Relaxed structures from a DFT study of these cases:
- an inhibitor layer of pentanenitrile (bound by BuCN + H* → C5H10N*) on amorphous Al2O3 with 7.2 OH per nm²
- a full inhibitor layer of pentanenitrile (bound by BuCN + H* → C5H10N*) on amorphous Al2O3 with 7.2 OH per nm²

They can include metastable forms and reference structures, such as a clean host or a free molecule. Learned potentials proposed many of the starting structures, and made any amorphous part.

A slab (Al36C20H50N4O61), relaxed in r2SCAN+rVV10 with the first 52 atoms held:
171
Lattice="10.3634 0 0 -0.0736 10.699 0 0 0 32.5" pbc="T T F"
H 0.559 4.656 6
H 9.607 0.713 6.199
H 5.632 10.403 6.731
O 0.467 5.129 6.829
O 9.748 10.666 6.761
H 9.216 6.821 7.071
O 5.081 10.394 7.52
H 5.85 3.325 7.611
H 1.074 0.032 7.696
O 8.667 6.339 7.703
O 9.895 2.857 7.856
O 7.309 9.059 7.923
O 7.394 1.112 8.008
O 5.21 2.731 8.013
O 2.407 3.369 8.13
Al 9.449 4.684 8.081
Al 1.776 5.05 8.104
O 2.843 6.349 8.106
Al 8.641 10.293 8.097
O 1.708 0.529 8.281
Al 1.059 2.227 8.485
Al 5.694 1.061 8.626
O 7.882 4.029 8.639
O 9.609 8.793 8.656
Al 8.473 2.212 8.85
Al 5.698 9.097 8.78
Al 8.071 7.672 8.858
O 3.776 9.044 9.201
Al 3.864 3.176 9.336
O 0.419 4.942 9.326
O 9.387 0.712 9.424
Al 3.141 7.388 9.432
O 4.031 1.361 9.509
O 6.329 7.542 9.528
Al 2.936 10.63 9.5
O 5.972 10.427 9.972
Al 6.879 4.149 10.114
O 0.801 2.328 10.245
O 5.134 4.168 10.174
Al 10.305 8.272 10.16
O 1.593 7.613 10.329
O 9.011 7.104 10.36
O 7.605 2.534 10.503
O 2.728 4.054 10.619
Al 0.226 0.58 10.739
O 4.096 6.629 10.674
Al 0.954 4.024 10.781
O 1.936 10.629 10.955
O 7.274 5.504 11.122
Al 5.875 6.843 11.183
O 9.971 9.604 11.252
Al 4.009 4.947 11.604
Al 5.885 10.104 11.633
Al 8.893 5.931 11.699
O 10.081 4.572 11.959
Al 7.991 1.812 12.096
Al 1.993 7.274 12.088
O 9.71 1.303 12.192
O 6.385 8.454 12.217
O 4.374 10.533 12.458
O 6.871 0.53 12.595
O 2.476 5.647 12.57
O 5.241 5.969 12.619
O 4.52 3.549 12.715
O 0.279 7.457 12.679
Al 2.54 10.413 12.7
Al 10.093 9.16 12.91
O 2.731 8.555 13.052
O 7.595 3.079 13.222
O 2.279 1.478 13.282
O 8.65 5.946 13.507
O 0.863 10.273 13.56
Al 0.379 1.271 13.676
Al 3.461 2.632 13.791
Al 5.979 3.35 13.768
Al 9.775 4.411 13.833
Al 7.085 8.544 13.904
Al 5.309 0.246 13.985
O 8.836 8.634 14.012
O 0.125 2.886 14.329
Al 2.313 5.355 14.327
Al 5.141 6.158 14.323
O 5.032 1.909 14.467
Al 10.014 7.092 14.464
O 0.603 5.556 14.579
O 3.515 6.616 14.829
O 6.521 7.157 14.803
O 6.547 10.02 14.831
O 2.864 3.831 14.868
O 6.06 4.73 14.893
Al 2.853 8.337 14.929
O 3.77 10.056 14.86
O 9.322 0.856 14.962
Al 7.649 5.648 15.048
O 1.045 8.061 15.212
O 8.682 4.222 15.402
Al 9.227 2.564 15.646
Al 7.928 0.13 15.727
H 3.698 10.404 15.774
O 8.897 6.741 15.949
H 0.786 8.583 16.034
H 2.173 3.139 16.204
H -0.045 10.426 16.274
O 7.547 1.804 16.369
H 5.158 2.061 16.432
H 9.403 6.175 16.544
O 3.201 8.333 16.725
N 0.112 9.727 17.003
N 2.09 2.684 17.145
O 8.168 9.844 17.15
H 2.296 10.495 17.114
O 10.194 2.469 17.175
C 6.74 2.243 17.429
N 5.486 2.32 17.364
C 9.349 9.374 17.515
H 2.963 2.507 17.631
C 3.601 9.229 17.587
C 0.972 2.342 17.729
N 3.143 10.436 17.686
H 0.619 7.209 17.909
H 5.472 8.289 17.891
H 8.215 3.414 18.381
H 8.478 7.677 18.389
C 4.689 8.745 18.508
C 7.522 2.606 18.648
C 9.3 8.362 18.617
H 8.172 1.756 18.889
C 0.237 7.611 18.855
H 5.866 10.502 18.857
H 0.794 0.702 18.995
C 0.999 1.774 19.114
H 4.251 7.914 19.078
H 1.781 5.317 19.211
H 1.009 8.309 19.197
H 3.108 1.482 19.397
C 5.285 9.783 19.444
H 9.679 5.773 19.48
H 8.995 8.892 19.529
H 0.132 2.195 19.635
H 6.029 3.839 19.577
C 6.682 3.004 19.848
C 2.279 1.979 19.91
C 0.068 6.478 19.859
H 4.481 10.358 19.913
H 2.516 3.047 19.969
H 6.835 8.418 20.037
H 6.016 2.177 20.115
C 1.369 5.739 20.133
H 2.123 6.416 20.543
C 6.171 9.148 20.509
H 7.731 0.019 20.59
H 8.214 4.212 20.754
H 1.227 4.925 20.847
H 10.022 6.875 20.795
C 7.553 3.384 21.04
H 1.978 0.329 21.247
H 5.546 8.579 21.207
C 2.152 1.409 21.317
H 8.211 2.543 21.291
C 7.002 10.169 21.273
H 4.277 1.256 21.693
H 6.44 0.207 21.773
H 1.269 1.834 21.808
H 6.068 4.609 22.033
H 7.627 9.7 22.036
C 3.387 1.683 22.161
H 3.556 2.757 22.266
C 6.738 3.778 22.263
H 6.121 2.944 22.604
H 7.377 4.084 23.093
H 3.298 1.256 23.162
